Relaxed surfaces of TiV5 (C2/m)

Miller indices refer to the conventional cell with roughly a = 9.1 Å, b = 4.3 Å, c = 5.2 Å, beta = 125.3°. A slab's termination, or an adsorbate's site, needn't be the most stable one. Unless it was free, the lattice is the bulk crystal's, which may come from another functional.

A (20-1) slab (4 Ti and 20 V atoms, net moment 1 μB), relaxed in r2SCAN with the first 12 atoms held:
24
Lattice="4.2633 0 0 -2.1317 4.6158 0 0 0 30.1541" pbc="T T F"
V 0 0.141 11.746
V 2.132 1.624 11.825
Ti 0 3.19 11.785
V 2.132 0.121 14.012
V 0 1.68 13.984
V 2.132 3.239 13.955
V 2.132 1.736 16.142
Ti 0 0.17 16.182
V 0 3.219 16.221
V 2.132 0.218 18.351
V 0 1.716 18.408
V 2.132 3.275 18.38
Ti 2.132 1.616 7.349
V 0 3.161 7.53
V 0 0.053 7.553
V 2.132 0.137 9.608
V 0 1.632 9.561
V 2.132 3.116 9.635
V 0 3.363 20.522
V 0 0.215 20.563
Ti 2.132 1.782 20.567
V 0 1.924 22.599
V 2.132 0.29 22.746
V 2.132 3.342 22.662

A (010) slab (10 Ti and 50 V atoms), relaxed in r2SCAN:
60
Lattice="9.2316 0 0 3.1902 8.7922 0 0 0 23.2267" pbc="T T F"
Ti 4.616 0 7.296
Ti 1.595 4.396 7.296
V 1.499 0.065 7.384
V 4.712 4.332 7.384
V 7.71 4.461 7.384
V 10.923 8.728 7.384
V 3.105 2.198 7.531
V 6.178 2.182 7.537
V 9.264 2.214 7.537
V 3.158 6.579 7.537
V 6.244 6.61 7.537
V 9.316 6.594 7.531
V 3.061 0.03 9.434
V 3.15 4.366 9.434
V 9.272 4.426 9.434
V 9.361 8.762 9.434
Ti 0 0 9.499
V 1.562 2.235 9.521
V 4.649 2.161 9.521
V 7.721 2.198 9.511
Ti 6.211 4.396 9.499
V 4.701 6.594 9.511
V 7.773 6.631 9.521
V 10.86 6.557 9.521
Ti 4.616 0 11.613
V 7.651 0.033 11.613
V 3.105 2.198 11.613
V 6.162 2.217 11.613
V 9.281 2.179 11.613
Ti 1.595 4.396 11.613
V 4.63 4.429 11.613
V 7.791 4.363 11.613
V 3.141 6.613 11.613
V 6.26 6.575 11.613
V 9.316 6.594 11.613
V 4.771 8.759 11.613
Ti 0 0 13.728
V 1.562 2.235 13.706
V 4.649 2.161 13.706
V 7.721 2.198 13.716
Ti 6.211 4.396 13.728
V 4.701 6.594 13.716
V 7.773 6.631 13.706
V 10.86 6.557 13.706
V 3.061 0.03 13.793
V 3.15 4.366 13.793
V 9.272 4.426 13.793
V 9.361 8.762 13.793
V 3.105 2.198 15.695
V 6.178 2.182 15.69
V 9.264 2.214 15.69
V 3.158 6.579 15.69
V 6.244 6.61 15.69
V 9.316 6.594 15.695
V 1.499 0.065 15.843
V 4.712 4.332 15.843
V 7.71 4.461 15.843
V 10.923 8.728 15.843
Ti 4.616 0 15.93
Ti 1.595 4.396 15.93

A (11-2) slab (10 Ti and 50 V atoms), relaxed in r2SCAN:
60
Lattice="7.8868 0 0 -1.5898 10.1552 0 0 0 23.4195" pbc="T T F"
Ti 0.055 0.031 7.362
Ti -0.74 5.109 7.362
V 3.47 2.514 7.451
V 1.831 5.049 7.549
V 4.467 4.978 7.479
V 2.675 7.591 7.451
V 1.036 10.126 7.549
V 3.673 10.055 7.479
V 6.224 2.536 7.571
V 0.94 2.648 7.626
V 5.429 7.613 7.571
V 0.145 7.726 7.626
V 1.768 1.244 9.533
V 0.973 6.322 9.533
V 7.078 1.22 9.552
Ti 4.413 1.261 9.561
V 0.071 3.808 9.556
V 2.729 3.768 9.607
V 5.326 3.828 9.554
Ti 3.618 6.339 9.561
V 6.284 6.298 9.552
V 1.935 8.846 9.607
V -0.724 8.886 9.556
V 4.531 8.906 9.554
V 6.205 2.519 11.644
V 5.41 7.596 11.644
Ti 0.973 2.497 11.71
V -0.727 5.018 11.712
V 4.519 5.036 11.71
V 1.878 5.054 11.708
Ti 0.178 7.575 11.71
V -1.522 10.096 11.712
V 1.083 10.132 11.708
V 3.724 10.114 11.71
V 3.628 2.476 11.775
V 2.833 7.553 11.775
V 7.103 1.226 13.812
V 6.308 6.304 13.812
V 1.875 1.186 13.863
V 4.507 1.166 13.865
Ti 5.42 3.733 13.859
V 0.178 3.75 13.886
V 2.754 3.775 13.867
V 3.712 6.244 13.865
V 1.08 6.264 13.863
V -0.617 8.828 13.886
Ti 4.625 8.811 13.859
V 1.959 8.852 13.867
V 1.006 2.347 15.793
V 3.609 2.459 15.849
V 0.211 7.424 15.793
V 2.814 7.537 15.849
V 5.365 0.017 15.941
V -0.68 5.024 15.871
V 4.57 5.094 15.941
V -1.474 10.101 15.871
V 6.363 2.481 15.969
V 5.568 7.558 15.969
Ti 1.891 4.964 16.058
Ti 1.096 10.041 16.058

A (310) slab (10 Ti and 50 V atoms), relaxed in r2SCAN:
60
Lattice="7.8868 0 0 -3.5357 10.0648 0 0 0 23.4201" pbc="T T F"
Ti 6.92 2.416 7.325
Ti 5.152 7.448 7.325
V 1.64 2.332 7.492
V 4.284 2.466 7.463
V 0.78 4.876 7.496
V 3.36 4.91 7.523
V 5.979 4.893 7.483
V -0.128 7.364 7.492
V 2.516 7.498 7.463
V -0.988 9.908 7.496
V 1.592 9.942 7.523
V 4.211 9.926 7.483
V 0.765 1.24 9.524
V 6.086 1.178 9.539
V 5.198 3.66 9.54
V 4.318 6.21 9.539
V -1.003 6.273 9.524
V 3.43 8.693 9.54
Ti 3.43 1.186 9.572
V -0.101 3.712 9.552
V 2.569 3.714 9.554
Ti 1.662 6.219 9.572
V -1.869 8.744 9.552
V 0.801 8.746 9.554
Ti 0 0 11.71
V 5.242 0.042 11.699
V -0.884 2.516 11.71
V 1.745 2.493 11.705
V 4.374 2.539 11.715
Ti -1.768 5.032 11.71
V 0.877 4.991 11.721
V 3.474 5.074 11.699
V -2.652 7.549 11.71
V -0.023 7.526 11.705
V 2.606 7.571 11.715
V -0.891 10.023 11.721
Ti 2.689 3.846 13.848
Ti 0.921 8.878 13.848
V 3.55 1.318 13.866
V 6.22 1.321 13.868
V 0.921 1.372 13.88
V 5.354 3.792 13.896
V 0.033 3.855 13.881
V -0.847 6.404 13.88
V 1.782 6.351 13.866
V 4.452 6.353 13.868
V 3.586 8.824 13.896
V -1.735 8.887 13.881
V 0.14 0.139 15.937
V 2.759 0.122 15.898
V 5.339 0.156 15.924
V 4.479 2.701 15.928
V -1.628 5.172 15.937
V 0.991 5.155 15.898
V 3.571 5.189 15.924
V 2.711 7.733 15.928
V 1.835 2.567 15.957
V 0.067 7.599 15.957
Ti -0.801 2.617 16.096
Ti -2.569 7.649 16.096

A (21-1) slab (14 Ti and 70 V atoms), relaxed in r2SCAN:
84
Lattice="9.2316 0 0 3.1902 12.2477 0 0 0 23.9363" pbc="T T F"
Ti 6.242 3.169 7.418
Ti 3.221 9.293 7.418
V 3.158 0.02 7.509
V 9.222 3.193 7.511
V 3.166 3.278 7.503
V 6.194 6.116 7.532
V 9.369 6.144 7.509
V 6.201 9.317 7.511
V 9.377 9.402 7.503
V 12.405 12.24 7.532
V 6.165 0.1 7.552
V 3.145 6.224 7.552
Ti 1.594 1.64 8.912
V 4.674 1.714 8.891
V 7.759 1.708 8.928
V 1.643 4.698 8.907
V 7.762 4.713 8.944
V 4.738 7.832 8.928
Ti 7.805 7.764 8.912
V 10.884 7.838 8.891
V 4.742 10.837 8.944
V 7.854 10.822 8.907
V 4.719 4.707 8.951
V 10.93 10.83 8.951
V 3.168 0.147 10.382
Ti 6.205 0.177 10.449
V 9.246 0.199 10.442
V 3.147 3.237 10.445
V 6.25 3.206 10.405
V 9.309 3.241 10.425
Ti 3.184 6.301 10.449
V 6.226 6.323 10.442
V 9.378 6.271 10.382
V 3.23 9.33 10.405
V 6.289 9.365 10.425
V 9.357 9.361 10.445
V 1.645 1.732 11.935
V 4.774 4.804 11.935
V 7.856 7.856 11.935
V 10.985 10.928 11.935
V 4.701 1.766 11.968
V 7.756 1.799 12.001
Ti 7.806 4.828 11.968
V 1.606 4.851 12.001
V 4.735 7.923 12.001
V 10.911 7.89 11.968
Ti 4.785 10.951 11.968
V 7.817 10.975 12.001
V 0.092 0.29 13.511
V 3.151 0.325 13.531
V 6.255 0.294 13.491
V 9.386 3.332 13.495
Ti 3.197 3.354 13.487
V 3.234 6.418 13.491
V 6.303 6.414 13.511
V 9.362 6.449 13.531
V 6.366 9.456 13.495
Ti 9.407 9.478 13.487
V 6.234 3.384 13.554
V 3.213 9.508 13.554
V 1.642 1.824 15.008
V 4.728 1.817 15.046
Ti 7.807 1.891 15.025
V 1.661 4.949 14.985
V 7.85 4.942 14.992
V 4.738 4.957 15.029
V 7.853 7.947 15.008
V 10.939 7.941 15.046
Ti 4.787 8.015 15.025
V 4.829 11.066 14.992
V 7.872 11.072 14.985
V 10.948 11.081 15.029
V 0.179 0.338 16.426
V 6.235 0.253 16.433
V 3.236 3.431 16.384
V 6.243 3.512 16.428
V 9.418 3.539 16.404
V 3.214 6.377 16.433
V 6.39 6.462 16.426
V 3.222 9.635 16.428
V 9.447 9.555 16.384
V 6.397 9.663 16.404
Ti 3.159 0.363 16.518
Ti 9.37 6.486 16.518

A (001) slab (6 Ti and 30 V atoms), relaxed in r2SCAN with the first 12 atoms held:
36
Lattice="4.2633 0 0 0 9.3531 0 0 0 27.0228" pbc="T T F"
Ti 0 3.102 11.689
Ti 2.132 7.779 11.689
V 0 0.482 12.383
V 2.132 5.158 12.383
V 2.132 2.605 13.175
V 0 7.281 13.175
V 0 4.653 13.858
V 2.132 9.33 13.858
V 0 2.025 14.542
V 2.132 6.702 14.542
V 2.132 4.148 15.334
V 0 8.825 15.334
Ti 0 0.138 7.464
Ti 2.132 4.815 7.464
V 2.132 2.156 8.215
V 0 6.833 8.215
V 0 4.129 8.856
V 2.132 8.806 8.856
V 0 1.491 9.561
V 2.132 6.168 9.561
V 2.132 3.639 10.162
V 0 8.316 10.162
V 2.132 1.076 10.967
V 0 5.752 10.967
Ti 2.132 1.497 16.035
Ti 0 6.174 16.035
V 0 3.573 16.8
V 2.132 8.249 16.8
V 0 1.009 17.494
V 2.132 5.685 17.494
V 2.132 3.137 18.175
V 0 7.813 18.175
V 2.132 0.442 18.833
V 0 5.118 18.833
V 0 2.409 19.49
V 2.132 7.085 19.49

A (101) slab (14 Ti and 70 V atoms), relaxed in r2SCAN:
84
Lattice="4.2633 0 0 0 26.3788 0 0 0 23.9876" pbc="T T F"
V 0 4.403 7.443
Ti 0 8.799 7.424
V 0 17.592 7.443
Ti 0 21.988 7.424
V 2.132 2.088 7.522
V 2.132 6.71 7.521
V 2.132 15.277 7.522
V 2.132 19.9 7.521
V 2.132 10.923 7.613
V 0 13.099 7.559
V 2.132 24.112 7.613
V 0 26.288 7.559
V 0 2.193 8.923
Ti 2.132 4.368 8.914
V 0 6.617 8.921
V 0 15.383 8.923
Ti 2.132 17.557 8.914
V 0 19.806 8.921
V 2.132 8.771 8.991
V 0 10.898 8.98
V 2.132 13.158 8.95
V 2.132 21.961 8.991
V 0 24.087 8.98
V 2.132 26.347 8.95
V 2.132 2.144 10.442
V 0 4.408 10.427
V 2.132 6.589 10.425
V 0 8.777 10.352
V 2.132 15.333 10.442
V 0 17.598 10.427
V 2.132 19.779 10.425
V 0 21.966 10.352
V 2.132 10.979 10.462
Ti 0 13.139 10.466
V 2.132 24.168 10.462
Ti 0 26.328 10.466
V 2.132 4.4 11.914
V 2.132 17.589 11.914
V 0 2.178 11.994
V 0 6.665 11.959
Ti 2.132 8.773 11.994
V 0 10.881 12.029
V 0 15.368 11.994
V 0 19.855 11.959
Ti 2.132 21.963 11.994
V 0 24.07 12.029
V 2.132 13.147 12.073
V 2.132 26.336 12.073
V 2.132 2.213 13.545
Ti 0 4.408 13.522
V 2.132 6.568 13.526
V 2.132 15.402 13.545
Ti 0 17.597 13.522
V 2.132 19.757 13.526
V 0 8.769 13.635
V 2.132 10.957 13.563
V 0 13.138 13.56
V 0 21.959 13.635
V 2.132 24.147 13.563
V 0 26.327 13.56
V 2.132 4.389 15.037
V 0 6.649 15.007
V 2.132 8.775 14.997
V 2.132 17.578 15.037
V 0 19.838 15.007
V 2.132 21.964 14.997
V 0 2.163 15.064
V 0 10.93 15.067
Ti 2.132 13.179 15.074
V 0 15.353 15.064
V 0 24.119 15.067
Ti 2.132 26.368 15.074
V 0 4.447 16.429
V 2.132 6.624 16.375
V 0 17.637 16.429
V 2.132 19.813 16.375
V 2.132 2.269 16.466
V 2.132 10.836 16.467
V 0 13.143 16.544
V 2.132 15.458 16.466
V 2.132 24.025 16.467
V 0 26.333 16.544
Ti 0 8.747 16.563
Ti 0 21.937 16.563

A (201) slab (12 Ti and 60 V atoms, net moment 1.4 μB), relaxed in r2SCAN:
72
Lattice="8.5267 0 0 -2.1317 8.907 0 0 0 28.3689" pbc="T T F"
V 0.003 2.106 7.526
V -0.112 8.825 7.946
V 4.376 8.829 7.945
V 2.132 6.837 8.394
V 6.396 6.786 8.367
Ti 0.003 4.7 8.512
Ti 4.258 4.722 8.527
V 2.117 2.636 8.898
V 6.412 2.638 8.891
V 0.001 0.407 9.315
V 4.262 0.443 9.257
V -0.002 7.083 9.742
V 4.263 7.074 9.74
V 2.144 4.97 10.1
V 6.383 4.972 10.104
V -0.001 2.864 10.391
V 4.267 2.877 10.386
Ti 2.153 0.658 10.77
Ti 6.374 0.654 10.767
V 2.131 7.422 11.141
V 6.395 7.438 11.15
V 0.002 5.208 11.456
V 4.262 5.213 11.457
V 2.123 3.105 11.881
V 6.403 3.104 11.885
V -0.001 0.994 12.314
V 4.265 0.987 12.307
V -0.002 7.666 12.703
V 4.266 7.676 12.708
Ti 2.129 5.517 13.037
Ti 6.399 5.514 13.036
V 0.004 3.43 13.399
V 4.258 3.44 13.396
V 2.135 1.22 13.746
V 6.393 1.228 13.736
V 2.132 7.973 14.184
V 6.395 7.973 14.184
V 0.002 5.811 14.633
V 4.26 5.819 14.623
V 2.137 3.599 14.973
V 6.391 3.609 14.97
Ti -0.004 1.525 15.332
Ti 4.266 1.522 15.332
V -0.002 8.27 15.661
V 4.265 8.28 15.665
V 6.396 6.045 16.055
V 2.13 6.053 16.062
V -0.008 3.935 16.484
V 4.272 3.934 16.488
V 2.133 1.826 16.912
V 6.394 1.832 16.913
V 2.132 8.524 17.228
V 6.395 8.508 17.218
Ti 0.021 6.385 17.602
Ti 4.242 6.382 17.599
V 2.128 4.162 17.983
V 6.396 4.175 17.978
V 0.012 2.067 18.265
V 4.251 2.069 18.269
V 0 8.873 18.629
V 4.265 8.863 18.627
V 2.133 6.596 19.112
V 6.394 6.632 19.054
V -0.017 4.401 19.478
V 4.278 4.404 19.471
Ti 2.137 2.318 19.842
Ti 6.392 2.339 19.856
V 4.263 0.202 19.975
V -0.001 0.253 20.002
V -0.112 7.117 20.424
V 4.375 7.121 20.423
V 6.392 4.933 20.843

A (11-1) slab (8 Ti and 40 V atoms), relaxed in r2SCAN:
48
Lattice="5.0842 0 0 1.1088 10.219 0 0 0 28.0205" pbc="T T F"
V 3.979 1.932 7.562
V 2.978 4.503 8.098
V 3.569 9.666 8.055
V 1.485 2.297 8.626
V 2.028 7.378 8.642
Ti 5.585 5.138 8.99
Ti 0.029 0.028 9.053
V 4.246 2.923 9.704
V 4.794 8.027 9.671
V 2.807 0.709 10.09
V 3.317 5.797 10.142
V 1.918 3.63 10.689
V 2.52 8.706 10.657
V 1.087 6.462 11.208
V 0.572 1.326 11.277
V 4.724 4.274 11.796
V 5.278 9.366 11.78
Ti 3.3 1.995 12.376
Ti 3.848 7.105 12.359
V 2.449 4.852 12.937
V 3.002 9.958 12.929
V 0.979 2.656 13.419
V 1.538 7.763 13.428
V 4.674 0.395 14.006
V 5.217 5.521 14.017
V 3.828 3.261 14.604
V 4.378 8.372 14.594
V 2.359 1.065 15.085
V 2.914 6.178 15.094
Ti 1.507 3.922 15.646
Ti 2.069 9.031 15.663
V 5.168 1.643 16.227
V 5.722 6.77 16.243
V 4.235 4.59 16.745
V 4.829 9.673 16.815
V 2.889 2.287 17.333
V 3.396 7.429 17.366
V 1.491 0.12 17.881
V 2 5.207 17.933
V 0.561 2.993 18.319
V 1.123 8.109 18.352
Ti 4.306 0.779 19.033
Ti 4.778 5.889 18.97
V 3.322 3.62 19.397
V 3.887 8.759 19.382
V 1.829 1.414 19.924
V 2.347 6.469 19.969
V 0.827 3.984 20.46

A (110) slab (6 Ti and 30 V atoms), relaxed in r2SCAN:
36
Lattice="5.0842 0 0 -0.4005 9.1498 0 0 0 24.6173" pbc="T T F"
V 2.422 0.412 7.45
V 4.764 4.987 7.45
V 0.809 2.503 7.555
V 3.151 7.078 7.555
Ti 0.067 0.014 8.587
Ti 2.409 4.589 8.587
V 3.688 2.273 8.749
V 0.946 6.847 8.749
V 0.03 4.237 9.769
V 2.372 8.812 9.769
V 1.417 1.943 9.854
V 3.759 6.518 9.854
V 4.225 1.522 11.112
V 2.877 3.837 11.067
V 1.483 6.097 11.112
V 0.135 8.412 11.067
V 1.926 1.216 12.309
Ti 0.554 3.503 12.309
V 4.267 5.791 12.309
Ti 2.896 8.078 12.309
V 4.71 0.91 13.505
V 1.968 5.484 13.505
V 3.316 3.17 13.551
V 0.574 7.745 13.551
V 2.434 0.489 14.764
V 1.079 2.77 14.848
V 4.776 5.064 14.764
V 3.421 7.345 14.848
V 0.163 0.159 15.869
V 2.505 4.734 15.869
Ti 3.784 2.418 16.03
Ti 1.042 6.992 16.03
V 0.3 4.504 17.062
V 2.642 9.079 17.062
V 1.429 2.02 17.167
V 3.771 6.594 17.167

A (31-1) slab (10 Ti and 50 V atoms), relaxed in r2SCAN:
60
Lattice="5.0842 0 0 -1.9097 13.5225 0 0 0 27.2829" pbc="T T F"
V 4.536 2.711 7.593
V 0.291 5.623 7.946
V -0.701 12.65 7.919
V 1.188 8.534 8.344
V 1.981 1.812 8.402
Ti 2.919 4.635 8.581
Ti 1.947 11.447 8.619
V 3.778 7.51 9.031
V 4.748 0.791 9.126
V -0.395 10.513 9.423
V 0.58 3.746 9.508
V 1.505 6.583 9.913
V 0.569 13.326 9.959
V 3.451 2.721 10.291
V 2.464 9.513 10.318
V 4.277 5.616 10.693
V 3.31 12.396 10.682
Ti 0.123 8.528 11.087
Ti 1.112 1.745 11.209
V 2.066 4.601 11.525
V 1.093 11.396 11.5
V 3.862 0.814 12.014
V 2.921 7.567 11.964
V -0.256 3.671 12.397
V -1.208 10.437 12.357
V 0.688 6.525 12.777
V -0.257 13.269 12.797
V 1.54 9.48 13.216
V 2.534 2.718 13.264
Ti 3.452 5.581 13.642
Ti 2.498 12.342 13.644
V -0.714 8.444 14.02
V 0.279 1.682 14.068
V 1.131 4.636 14.505
V 0.167 11.413 14.486
V 3.024 0.724 14.925
V 2.073 7.491 14.886
V 3.981 3.595 15.319
V 3.041 10.346 15.27
V -0.247 6.56 15.759
V -1.182 13.287 15.785
Ti 0.708 9.416 16.076
Ti 1.696 2.633 16.197
V 2.626 5.544 16.591
V 1.683 12.286 16.605
V 4.438 1.645 16.962
V 3.452 8.438 16.992
V -0.662 11.355 17.324
V 0.312 4.578 17.37
V 1.239 7.415 17.776
V 2.21 0.648 17.86
V 2.157 10.367 18.16
V 3.127 3.65 18.253
Ti 3.985 6.524 18.703
Ti 3.048 13.236 18.666
V 0.631 2.625 18.938
V -0.162 9.348 18.883
V 1.527 5.536 19.337
V 0.609 12.033 19.365
V 2.368 8.448 19.691

A (31-2) slab (10 Ti and 50 V atoms), relaxed in r2SCAN:
60
Lattice="5.0842 0 0 2.6181 15.6519 0 0 0 24.7896" pbc="T T F"
V 3.052 3.431 7.501
V 4.952 7.462 7.53
V 6.903 11.257 7.501
V 3.719 15.288 7.53
Ti 5.709 4.591 8.041
Ti 4.476 12.417 8.041
V 3.672 0.783 8.218
V 2.439 8.609 8.218
V 1.401 1.86 8.793
V 3.361 5.659 8.772
V 5.252 9.686 8.793
V 7.212 13.485 8.772
V 6.179 6.735 9.516
V 4.946 14.561 9.516
V 4.242 2.899 9.598
V 3.009 10.725 9.598
Ti 0.031 0.019 10.207
V 1.914 3.905 10.192
Ti 3.883 7.845 10.207
V 5.766 11.731 10.192
V 2.779 1.061 10.929
V 4.741 5.007 10.914
V 1.546 8.887 10.929
V 3.508 12.833 10.914
V 0.558 2.129 11.736
V 2.444 6.048 11.68
V 4.409 9.955 11.736
V 6.295 13.874 11.68
Ti 3.297 3.202 12.395
V 5.222 7.115 12.395
Ti 2.064 11.028 12.395
V 3.989 14.941 12.395
V 4.15 0.356 13.109
V 0.951 4.275 13.054
V 2.916 8.182 13.109
V 4.802 12.101 13.054
V 1.853 1.397 13.875
V 3.814 5.343 13.861
V 5.704 9.223 13.875
V 2.581 13.169 13.861
V 4.679 2.499 14.598
Ti 1.478 6.385 14.582
V 3.446 10.325 14.598
Ti 5.329 14.211 14.582
V 2.352 3.505 15.191
V 6.203 11.331 15.191
V 4.266 7.496 15.274
V 3.033 15.321 15.274
V 3.232 0.745 16.017
V 5.193 4.545 15.997
V 1.999 8.571 16.017
V 3.96 12.371 15.997
V 2.922 5.621 16.571
V 6.773 13.447 16.571
Ti 0.884 1.813 16.748
Ti 4.735 9.639 16.748
V 3.542 2.973 17.288
V 5.492 6.768 17.26
V 2.308 10.799 17.288
V 4.259 14.594 17.26

A (111) slab (10 Ti and 50 V atoms), relaxed in r2SCAN:
60
Lattice="7.8868 0 0 -2.5628 8.7927 0 0 0 27.2089" pbc="T T F"
V 0.96 2.154 7.631
V 3.478 2.23 7.573
V 6.139 2.159 7.607
Ti -0.784 4.551 8.642
Ti 1.856 8.741 8.585
V 1.87 4.417 8.74
V 4.464 4.387 8.677
V -0.756 8.699 8.66
V 4.475 8.759 8.751
V 0.069 2.265 9.841
V 2.727 2.186 9.86
V 5.293 2.224 9.881
V 2.725 6.604 9.925
V 5.412 6.605 9.957
V 0.11 6.653 10.06
V 3.602 0.008 11.097
V 6.177 0.04 11.059
Ti 0.953 0.052 11.122
Ti 3.608 4.443 11.143
V 6.271 4.405 11.113
V 0.953 4.481 11.069
V 7.147 2.234 12.333
V 1.864 2.282 12.314
V 4.517 2.257 12.347
V 1.918 6.63 12.432
V -0.738 6.659 12.407
V 4.533 6.678 12.405
V 0.163 0.057 13.633
V 2.756 0.099 13.576
Ti 5.403 0.078 13.604
Ti 0.178 4.474 13.604
V 5.414 4.52 13.554
V 2.829 4.429 13.655
V 1.094 2.29 14.802
V 3.71 2.271 14.804
V 6.325 2.319 14.777
V -1.508 6.667 14.894
V 1.096 6.715 14.876
V 3.727 6.691 14.862
Ti 1.966 0.104 16.087
V 4.629 0.116 16.149
V 7.204 0.148 16.112
V -0.597 4.468 16.139
V 1.972 4.543 16.096
Ti 4.635 4.506 16.066
V 0.246 2.295 17.149
V 2.831 2.344 17.252
V 5.518 2.344 17.284
V 2.95 6.724 17.328
V 5.517 6.762 17.348
V 0.287 6.683 17.368
V 1.112 0.25 18.548
V 3.768 0.19 18.458
V 6.373 4.532 18.469
V 3.779 4.562 18.532
Ti 6.387 0.208 18.623
Ti 1.14 4.398 18.567
V 4.765 6.718 19.636
V -0.604 6.795 19.578
V 2.104 6.79 19.601
